Relaxed structures: Im-3m Nb(110) on P21/c Pb2O3(100)

6 cells of Nb(110) on 1 of Pb2O3(100), with [1-1-1] along [010]; the film is strained by −0.8% and −3.0% in the plane and +3.2% along its normal. The learned potential PET-MAD placed the film on the substrate, for up to three pairs of terminations. DFT then relaxed up to 6 Å on each side of the interface, with the rest of the substrate held and the rest of the film rigid, and the same atoms of each slab alone.

The interface (Nb30O48Pb32), relaxed in r2SCAN+rVV10:
110
Lattice="5.6587 0 0 0 7.8235 0 0 0 51.2" pbc="T T F"
Pb 4.217 3.003 6.618
Pb 4.272 6.915 6.617
O 0.538 3.888 6.732
O 2.291 7.802 6.728
O 5.07 1.151 7.831
O 3.422 5.063 7.831
Pb 1.425 0.432 8.513
Pb 1.407 4.344 8.514
O 2.553 2.39 8.675
O 0.28 6.3 8.681
O 5.293 3.634 9.758
O 3.198 7.547 9.757
Pb 4.268 1.659 9.852
Pb 4.219 5.57 9.852
O 0.564 0.9 10.465
O 2.264 4.809 10.466
O 3.547 2.048 11.794
O 4.94 5.96 11.794
Pb 1.359 2.694 11.923
Pb 1.47 6.606 11.923
Pb 4.188 0.368 13.47
Pb 4.3 4.28 13.47
O 0.718 1.014 13.599
O 2.111 4.926 13.599
O 3.346 2.185 14.843
O 5.142 6.097 14.843
Pb 1.439 1.354 15.555
Pb 1.39 5.266 15.555
O 0.381 3.303 15.711
O 2.448 7.215 15.711
O 5.278 0.712 16.641
O 3.211 4.623 16.641
Pb 4.219 2.66 16.797
Pb 4.269 6.572 16.797
O 2.313 1.829 17.509
O 0.516 5.741 17.509
O 4.94 3 18.753
O 3.547 6.912 18.753
Pb 1.47 3.647 18.882
Pb 1.359 7.558 18.882
Pb 4.3 1.32 20.429
Pb 4.188 5.232 20.429
O 2.111 1.966 20.558
O 0.718 5.878 20.558
O 5.142 3.138 21.802
O 3.346 7.049 21.802
Pb 1.39 2.307 22.514
Pb 1.439 6.218 22.514
O 0.381 0.343 22.67
O 2.448 4.255 22.67
O 3.211 1.664 23.6
O 5.278 5.576 23.6
Pb 4.269 3.613 23.756
Pb 4.219 7.524 23.756
O 0.516 2.781 24.468
O 2.313 6.693 24.468
O 4.94 0.041 25.712
O 3.547 3.953 25.712
Pb 1.47 0.687 25.841
Pb 1.359 4.599 25.841
Pb 4.188 2.272 27.388
Pb 4.3 6.184 27.388
O 0.718 2.919 27.516
O 2.111 6.83 27.516
O 4.945 0.103 28.91
O 3.514 3.941 28.982
Pb 1.518 3.365 29.407
O 0.41 5.202 29.401
Pb 1.266 7.21 29.401
O 2.218 1.318 29.801
O 5.569 2.483 30.707
O 2.933 6.41 30.684
Pb 4.118 0.616 30.979
Pb 4.474 4.577 30.985
O 0.479 7.284 31.47
O 2.086 3.836 31.612
Pb 1.287 1.854 32.305
Pb 1.795 5.889 32.479
O 3.941 2.799 33.93
O 4.417 7.198 33.956
Nb 4.175 1.091 34.936
Nb 2.383 3.64 35.057
Nb 0.288 6.371 35.105
Nb 5.223 3.801 35.171
Nb 3.128 6.214 35.227
Nb 1.334 1.124 35.283
Nb 0.428 2.404 37.456
Nb 3.241 2.402 37.478
Nb 1.34 4.999 37.478
Nb 4.179 5.003 37.532
Nb 2.275 7.605 37.485
Nb 5.098 7.6 37.506
Nb 1.347 1.087 39.893
Nb 4.177 1.087 39.893
Nb 2.291 3.695 39.893
Nb 5.12 3.695 39.893
Nb 0.404 6.303 39.893
Nb 3.234 6.303 39.893
Nb 0.403 2.394 42.298
Nb 3.233 2.394 42.298
Nb 1.347 5.002 42.298
Nb 4.176 5.002 42.298
Nb 2.29 7.61 42.298
Nb 5.119 7.61 42.298
Nb 1.345 1.09 44.583
Nb 4.174 1.09 44.583
Nb 2.288 3.697 44.583
Nb 5.117 3.697 44.583
Nb 0.402 6.305 44.583
Nb 3.231 6.305 44.583

The strained slab of Im-3m Nb(110) alone (Nb30), relaxed in r2SCAN+rVV10:
30
Lattice="5.6587 0 0 0 7.8235 0 0 0 22.4" pbc="T T F"
Nb 1.304 0.99 6.533
Nb 4.133 0.99 6.533
Nb 2.247 3.598 6.533
Nb 5.076 3.598 6.533
Nb 0.361 6.206 6.533
Nb 3.19 6.206 6.533
Nb 0.361 2.293 8.82
Nb 3.19 2.293 8.82
Nb 1.304 4.901 8.82
Nb 4.133 4.901 8.82
Nb 2.247 7.509 8.82
Nb 5.076 7.509 8.82
Nb 1.304 0.989 11.197
Nb 4.133 0.989 11.197
Nb 2.247 3.597 11.197
Nb 5.077 3.597 11.197
Nb 0.361 6.205 11.197
Nb 3.19 6.205 11.197
Nb 0.36 2.296 13.602
Nb 3.189 2.296 13.602
Nb 1.303 4.904 13.602
Nb 4.133 4.904 13.602
Nb 2.246 7.512 13.602
Nb 5.076 7.512 13.602
Nb 1.301 0.991 15.887
Nb 4.131 0.991 15.887
Nb 2.244 3.599 15.887
Nb 5.074 3.599 15.887
Nb 0.358 6.207 15.887
Nb 3.187 6.207 15.887
